Relaxed structures: R-3c LaCuO3(11-20) on Fm-3m ScS(100)

2 cells of LaCuO3(11-20) on 6 of ScS(100), with [2-201] along [011]; the film is strained by +2.4% and −4.3% in the plane and +1.5% along its normal. The learned potential PET-MAD placed the film on the substrate, for up to three pairs of terminations. DFT then relaxed up to 6 Å on each side of the interface, with the rest of the substrate held and the rest of the film rigid, and the same atoms of each slab alone.

The interface (20 Cu, 20 La, 60 O, 30 S and 30 Sc atoms), relaxed in r2SCAN+rVV10:
160
Lattice="7.3609 0 0 0 11.0414 0 0 0 40.32" pbc="T T F"
S 1.84 1.835 6.85
S 5.52 1.835 6.85
S 1.84 5.516 6.85
S 5.52 5.516 6.85
S 1.84 9.196 6.85
S 5.52 9.196 6.85
Sc 0 3.675 7.155
Sc 3.68 3.675 7.155
Sc 0 7.355 7.155
Sc 3.68 7.355 7.155
Sc 0 11.036 7.155
Sc 3.68 11.036 7.155
Sc 1.841 1.836 9.535
Sc 5.522 1.836 9.535
Sc 1.841 5.517 9.535
Sc 5.522 5.517 9.535
Sc 1.841 9.197 9.535
Sc 5.522 9.197 9.535
S 3.679 3.676 9.617
S 7.36 3.676 9.617
S 3.679 7.356 9.617
S 7.36 7.356 9.617
S 3.679 11.037 9.617
S 7.36 11.037 9.617
Sc 0 0 12.161
Sc 3.68 0 12.161
S 1.84 1.84 12.161
S 5.521 1.84 12.161
Sc 0 3.68 12.161
Sc 3.68 3.68 12.161
S 1.84 5.521 12.161
S 5.521 5.521 12.161
Sc 0 7.361 12.161
Sc 3.68 7.361 12.161
S 1.84 9.201 12.161
S 5.521 9.201 12.161
S 3.666 0.003 14.73
S 7.346 0.003 14.733
S 3.668 3.688 14.734
S 7.344 3.69 14.732
S 3.699 7.367 14.749
S 0.016 7.368 14.752
Sc 1.852 5.522 14.877
Sc 5.531 5.523 14.883
Sc 1.851 9.213 14.873
Sc 5.531 9.213 14.88
Sc 1.81 1.847 14.971
Sc 5.49 1.843 14.983
S 4.952 1.828 17.339
S 1.283 1.871 17.323
S 1.929 5.631 17.342
S 5.605 5.628 17.349
S 1.928 9.135 17.336
S 5.602 9.135 17.352
Sc 0.04 7.383 17.968
Sc 3.712 7.386 17.975
Sc 2.533 0.203 18.92
Sc 2.523 3.527 18.922
Sc 6.221 3.51 18.908
Sc 6.196 0.188 18.953
O 0.732 3.978 19.745
O 0.737 10.812 19.727
O 4.425 3.943 19.759
O 3.479 7.414 19.809
O 7.17 7.393 19.802
O 4.412 10.796 19.837
O 2.699 1.863 19.954
O 6.399 1.862 19.968
Cu 3.692 4.749 21.255
Cu 7.319 4.728 21.251
Cu 3.585 10.043 21.317
Cu 0.055 10.074 21.265
La 5.256 7.431 21.493
La 4.658 1.895 21.595
La 1.541 7.363 21.555
La 1.016 1.889 21.666
O 3.364 6.032 22.522
O 6.93 5.991 22.53
O 7.153 8.791 22.537
O 2.85 3.373 22.605
O 3.01 8.895 22.622
O 6.694 0.41 22.677
O 2.964 0.496 22.657
O 6.783 3.355 22.666
O 5.078 7.658 23.851
O 4.885 2.022 23.951
Cu 3.061 1.895 24.136
Cu 6.714 1.893 24.135
Cu 3.255 7.413 24.114
Cu 6.896 7.425 24.111
O 1.216 1.78 24.294
La 1.311 4.644 24.272
La 5.006 4.625 24.267
O 1.388 7.212 24.252
La 1.334 10.189 24.252
La 5.009 10.188 24.302
O 3.312 0.456 25.493
O 3.244 3.253 25.549
O 6.673 3.318 25.505
O 3.394 5.98 25.473
O 6.629 6.04 25.504
O 6.724 8.86 25.497
O 6.6 0.533 25.555
O 3.288 8.774 25.566
O 1.304 4.653 26.599
O 1.304 10.174 26.599
La 1.304 1.898 26.922
La 4.984 1.897 26.943
Cu 3.144 4.657 26.933
Cu 6.824 4.656 26.933
La 1.304 7.419 26.922
La 4.984 7.418 26.943
Cu 3.144 10.177 26.933
Cu 6.824 10.177 26.933
O 4.984 4.647 27.268
O 4.984 10.167 27.268
O 2.938 0.599 28.249
O 2.938 6.12 28.249
O 6.994 0.463 28.296
O 7.033 3.194 28.25
O 6.994 5.984 28.296
O 7.033 8.715 28.25
O 2.865 3.358 28.426
O 2.865 8.878 28.426
O 4.961 2.102 29.384
O 4.961 7.623 29.384
Cu 3.113 1.944 29.684
Cu 6.802 1.923 29.659
La 4.957 4.642 29.699
Cu 6.802 7.443 29.659
Cu 3.113 7.465 29.684
La 4.957 10.162 29.699
La 1.271 4.69 29.779
La 1.271 10.21 29.779
O 1.273 1.831 30.019
O 1.273 7.352 30.019
O 3.353 0.519 30.864
O 6.547 0.566 30.903
O 3.353 6.039 30.864
O 6.547 6.087 30.903
O 6.696 3.386 31.246
O 6.696 8.907 31.246
O 3.223 3.336 31.299
O 3.223 8.856 31.299
O 1.279 4.745 32.27
O 1.279 10.266 32.27
La 1.273 1.811 32.45
La 4.961 1.875 32.46
Cu 3.173 4.776 32.535
Cu 6.748 4.784 32.532
La 1.273 7.331 32.45
La 4.961 7.395 32.46
Cu 3.173 10.296 32.535
Cu 6.748 10.305 32.532
O 4.961 4.359 32.932
O 4.961 9.88 32.932
O 3.103 0.88 33.482
O 6.812 0.876 33.507
O 3.103 6.401 33.482
O 6.812 6.397 33.507

The strained slab of R-3c LaCuO3(11-20) alone (20 Cu, 20 La and 60 O atoms), relaxed in r2SCAN+rVV10:
100
Lattice="7.3609 0 0 0 11.0414 0 0 0 26.88" pbc="T T F"
O 3.138 0.931 6.845
O 3.138 6.452 6.845
O 6.806 0.936 6.858
O 6.805 6.456 6.858
O 1.292 4.435 7.392
O 1.292 9.956 7.392
Cu 3.071 4.869 7.808
Cu 6.872 4.864 7.806
Cu 3.071 10.39 7.808
Cu 6.872 10.385 7.806
La 4.969 1.878 7.924
La 1.291 1.967 7.88
La 4.969 7.399 7.924
La 1.291 7.488 7.88
O 4.971 4.853 8.079
O 4.971 10.374 8.079
O 6.893 3.438 9.04
O 6.893 8.958 9.04
O 3.047 3.458 9.069
O 3.047 8.979 9.069
O 2.87 0.646 9.462
O 7.063 0.624 9.489
O 7.063 6.144 9.489
O 2.87 6.167 9.462
O 4.971 1.828 10.353
O 4.971 7.349 10.353
La 4.967 4.756 10.572
La 4.967 10.276 10.571
Cu 3.131 1.997 10.694
Cu 6.81 2.007 10.69
La 1.292 4.715 10.681
Cu 3.131 7.518 10.694
Cu 6.81 7.527 10.69
La 1.292 10.236 10.681
O 1.291 2.207 10.985
O 1.291 7.728 10.985
O 3.409 3.322 12.022
O 6.53 3.391 11.956
O 3.409 8.843 12.022
O 6.53 8.912 11.956
O 3.289 0.548 12.099
O 3.289 6.068 12.099
O 6.67 0.61 12.154
O 6.67 6.13 12.154
O 1.295 4.713 13.102
O 1.295 10.233 13.102
La 1.295 1.958 13.425
La 4.976 1.957 13.447
Cu 3.135 4.716 13.436
Cu 6.816 4.716 13.437
La 1.295 7.478 13.425
La 4.976 7.477 13.447
Cu 3.135 10.237 13.436
Cu 6.816 10.236 13.437
O 4.975 4.706 13.771
O 4.975 10.227 13.771
O 6.985 0.523 14.8
O 2.929 0.658 14.752
O 7.025 3.254 14.753
O 6.985 6.043 14.8
O 2.929 6.179 14.752
O 7.025 8.774 14.753
O 2.856 3.417 14.929
O 2.856 8.938 14.929
O 4.952 2.162 15.888
O 4.952 7.682 15.888
Cu 3.104 2.003 16.188
Cu 6.793 1.982 16.163
La 4.949 4.701 16.203
Cu 3.104 7.524 16.188
Cu 6.793 7.503 16.163
La 4.949 10.222 16.203
La 1.263 4.749 16.282
La 1.263 10.27 16.282
O 1.264 1.891 16.523
O 1.264 7.412 16.523
O 3.344 0.578 17.367
O 6.539 0.626 17.406
O 3.344 6.099 17.367
O 6.539 6.147 17.406
O 6.688 3.446 17.75
O 6.688 8.966 17.75
O 3.214 3.395 17.802
O 3.214 8.916 17.802
O 1.271 4.804 18.773
O 1.271 10.325 18.773
La 1.264 1.87 18.953
La 4.953 1.934 18.963
Cu 3.164 4.835 19.038
Cu 6.739 4.844 19.035
La 1.264 7.391 18.953
La 4.953 7.455 18.963
Cu 3.164 10.356 19.038
Cu 6.739 10.365 19.035
O 4.953 4.418 19.435
O 4.953 9.939 19.435
O 3.095 0.94 19.986
O 6.804 0.936 20.01
O 3.095 6.461 19.986
O 6.804 6.456 20.01

The interface (20 Cu, 20 La, 60 O, 30 S and 30 Sc atoms), relaxed in r2SCAN+rVV10:
160
Lattice="7.3609 0 0 0 11.0414 0 0 0 40.32" pbc="T T F"
S 1.84 1.835 6.875
S 5.52 1.835 6.875
S 1.84 5.516 6.875
S 5.52 5.516 6.875
S 1.84 9.196 6.875
S 5.52 9.196 6.875
Sc 0 3.675 7.18
Sc 3.68 3.675 7.18
Sc 0 7.355 7.18
Sc 3.68 7.355 7.18
Sc 0 11.036 7.18
Sc 3.68 11.036 7.18
Sc 1.841 1.836 9.56
Sc 5.522 1.836 9.56
S 3.679 3.676 9.642
S 7.36 3.676 9.642
Sc 1.841 5.517 9.56
Sc 5.522 5.517 9.56
S 3.679 7.356 9.642
S 7.36 7.356 9.642
Sc 1.841 9.197 9.56
Sc 5.522 9.197 9.56
S 3.679 11.037 9.642
S 7.36 11.037 9.642
Sc 0 0 12.186
Sc 3.68 0 12.186
S 1.84 1.84 12.186
S 5.521 1.84 12.186
Sc 0 3.68 12.186
Sc 3.68 3.68 12.186
S 1.84 5.521 12.186
S 5.521 5.521 12.186
Sc 0 7.361 12.186
Sc 3.68 7.361 12.186
S 1.84 9.201 12.186
S 5.521 9.201 12.186
S 3.662 3.678 14.759
S 7.348 3.678 14.765
S 3.666 7.356 14.762
S 7.344 7.357 14.757
S 0.015 11.035 14.779
S 3.696 11.035 14.778
Sc 1.851 1.846 14.894
Sc 5.529 1.846 14.868
Sc 1.85 9.187 14.876
Sc 5.529 9.184 14.901
Sc 1.808 5.521 14.977
Sc 5.487 5.513 15.003
S 5.586 1.747 17.334
S 1.906 9.268 17.349
S 1.923 1.759 17.364
S 5.029 5.494 17.374
S 1.333 5.557 17.38
S 5.593 9.23 17.372
Sc 0.008 11.038 17.927
Sc 3.713 11.012 17.932
Sc 6.349 3.791 18.927
Sc 2.668 3.864 18.927
Sc 6.555 7.089 18.86
Sc 2.664 7.204 18.932
O 7.13 0.066 19.756
O 0.913 3.394 19.836
O 4.543 3.395 19.771
O 0.955 7.574 19.819
O 3.489 10.946 19.766
O 6.567 5.447 19.937
O 2.905 5.549 19.94
O 4.904 7.611 19.983
Cu 3.709 2.645 21.246
Cu 0.046 2.622 21.296
Cu 3.802 8.343 21.306
Cu 6.302 8.303 21.26
La 1.538 10.922 21.427
La 5.219 0.004 21.499
La 4.822 5.434 21.636
La 1.111 5.576 21.567
O 7.086 9.589 22.37
O 3.409 1.327 22.482
O 3.148 9.529 22.543
O 6.761 1.458 22.576
O 3.046 4 22.638
O 6.766 4.082 22.6
O 3.189 6.901 22.635
O 6.594 6.922 22.694
O 1.389 0.165 23.825
O 1.262 5.664 23.938
Cu 6.933 10.989 24.044
Cu 3.086 5.48 24.101
Cu 6.799 5.468 24.111
O 5.074 10.807 24.149
Cu 3.212 11.007 24.053
La 1.364 2.714 24.237
La 5.053 2.728 24.224
La 1.337 8.233 24.196
O 4.944 5.3 24.261
La 4.995 8.23 24.26
O 3.093 1.401 25.421
O 7.032 4.037 25.424
O 3.051 6.922 25.441
O 7.071 9.559 25.395
O 6.971 1.314 25.538
O 2.933 4.141 25.544
O 2.974 9.652 25.51
O 6.928 6.821 25.554
O 5.004 2.728 26.554
O 5.004 8.248 26.554
Cu 3.163 2.731 26.888
Cu 6.844 2.732 26.888
La 1.323 5.493 26.898
La 5.004 5.493 26.877
Cu 3.163 8.252 26.888
Cu 6.844 8.252 26.888
La 1.323 11.013 26.898
La 5.004 11.014 26.877
O 1.323 2.721 27.223
O 1.323 8.242 27.223
O 3.373 1.269 28.205
O 6.638 4.194 28.204
O 3.373 6.79 28.205
O 6.638 9.715 28.204
O 6.635 1.429 28.421
O 3.373 4.034 28.418
O 6.635 6.95 28.421
O 3.373 9.555 28.418
O 1.325 5.49 29.335
O 1.325 11.01 29.335
La 1.323 2.729 29.653
Cu 3.162 5.485 29.659
Cu 6.847 5.497 29.661
La 1.323 8.25 29.653
Cu 3.162 11.005 29.659
Cu 6.847 11.018 29.661
La 5.003 2.727 29.752
La 5.003 8.248 29.752
O 5.005 5.491 30.007
O 5.005 11.012 30.007
O 2.972 1.408 30.824
O 7.038 4.055 30.824
O 2.972 6.929 30.824
O 7.038 9.576 30.824
O 7.052 1.355 31.375
O 2.962 4.106 31.384
O 7.052 6.875 31.375
O 2.962 9.627 31.384
O 5.004 2.721 32.24
O 5.004 8.241 32.24
La 5.004 5.493 32.404
La 5.004 11.013 32.404
Cu 3.115 2.588 32.523
Cu 6.891 2.87 32.52
Cu 3.115 8.109 32.523
Cu 6.891 8.39 32.52
La 1.321 5.483 32.551
La 1.321 11.004 32.551
O 1.322 2.737 33.015
O 1.322 8.258 33.015
O 3.239 0.972 33.485
O 6.759 4.485 33.487
O 3.239 6.493 33.485
O 6.759 10.006 33.487

The strained slab of R-3c LaCuO3(11-20) alone (20 Cu, 20 La and 60 O atoms), relaxed in r2SCAN+rVV10:
100
Lattice="7.3609 0 0 0 11.0414 0 0 0 26.88" pbc="T T F"
O 6.877 0.967 6.815
O 3.03 4.417 6.815
O 6.877 6.488 6.815
O 3.03 9.938 6.815
O 5.003 2.817 7.246
O 5.003 8.339 7.246
La 4.996 5.424 7.735
La 4.996 10.945 7.736
Cu 6.779 2.562 7.764
Cu 3.199 2.829 7.755
Cu 6.779 8.083 7.764
Cu 3.199 8.35 7.754
La 1.308 5.485 7.917
La 1.308 11.006 7.917
O 1.315 2.606 8.068
O 1.315 8.127 8.067
O 3.406 1.334 8.883
O 6.67 4.069 8.903
O 3.406 6.854 8.882
O 6.67 9.59 8.904
O 6.617 1.379 9.51
O 3.279 4.021 9.511
O 6.617 6.899 9.509
O 3.278 9.542 9.512
O 1.309 0.034 10.316
O 1.309 5.555 10.316
La 1.3 2.694 10.561
La 1.299 8.215 10.561
La 4.977 2.716 10.665
Cu 3.149 5.467 10.663
Cu 6.824 5.468 10.664
La 4.977 8.236 10.665
Cu 3.149 10.987 10.664
Cu 6.824 10.988 10.664
O 4.987 5.392 10.979
O 4.987 10.912 10.979
O 2.972 1.403 11.873
O 7.054 4.021 11.873
O 2.972 6.924 11.873
O 7.054 9.542 11.873
O 6.998 1.267 12.21
O 2.939 4.155 12.209
O 6.999 6.787 12.21
O 2.939 9.676 12.209
O 4.984 2.712 13.094
O 4.984 8.233 13.094
Cu 3.143 2.715 13.428
Cu 6.824 2.716 13.428
La 1.303 5.477 13.438
La 4.984 5.478 13.417
Cu 3.143 8.236 13.428
Cu 6.824 8.236 13.428
La 1.303 10.997 13.438
La 4.984 10.998 13.417
O 1.303 2.705 13.763
O 1.303 8.226 13.763
O 3.353 1.253 14.745
O 6.618 4.178 14.744
O 3.353 6.774 14.745
O 6.618 9.699 14.744
O 6.615 1.414 14.961
O 3.353 4.019 14.958
O 6.615 6.934 14.961
O 3.353 9.539 14.958
O 1.305 5.474 15.875
O 1.305 10.995 15.875
La 1.302 2.713 16.193
Cu 3.142 5.469 16.199
Cu 6.827 5.481 16.201
La 1.302 8.234 16.193
Cu 3.142 10.99 16.199
Cu 6.827 11.002 16.201
La 4.982 2.711 16.292
La 4.982 8.232 16.292
O 4.985 5.475 16.547
O 4.985 10.996 16.547
O 2.952 1.393 17.364
O 7.018 4.04 17.365
O 2.952 6.913 17.364
O 7.018 9.56 17.365
O 7.032 1.339 17.915
O 2.942 4.091 17.924
O 7.032 6.86 17.915
O 2.942 9.611 17.924
O 4.984 2.705 18.78
O 4.984 8.226 18.78
La 4.984 5.477 18.944
La 4.984 10.997 18.944
Cu 3.095 2.572 19.063
Cu 6.871 2.854 19.06
La 1.301 5.468 19.091
Cu 3.095 8.093 19.063
Cu 6.871 8.375 19.06
La 1.301 10.988 19.091
O 1.302 2.722 19.556
O 1.302 8.242 19.556
O 3.219 0.957 20.026
O 6.739 4.469 20.027
O 3.219 6.477 20.026
O 6.739 9.99 20.027
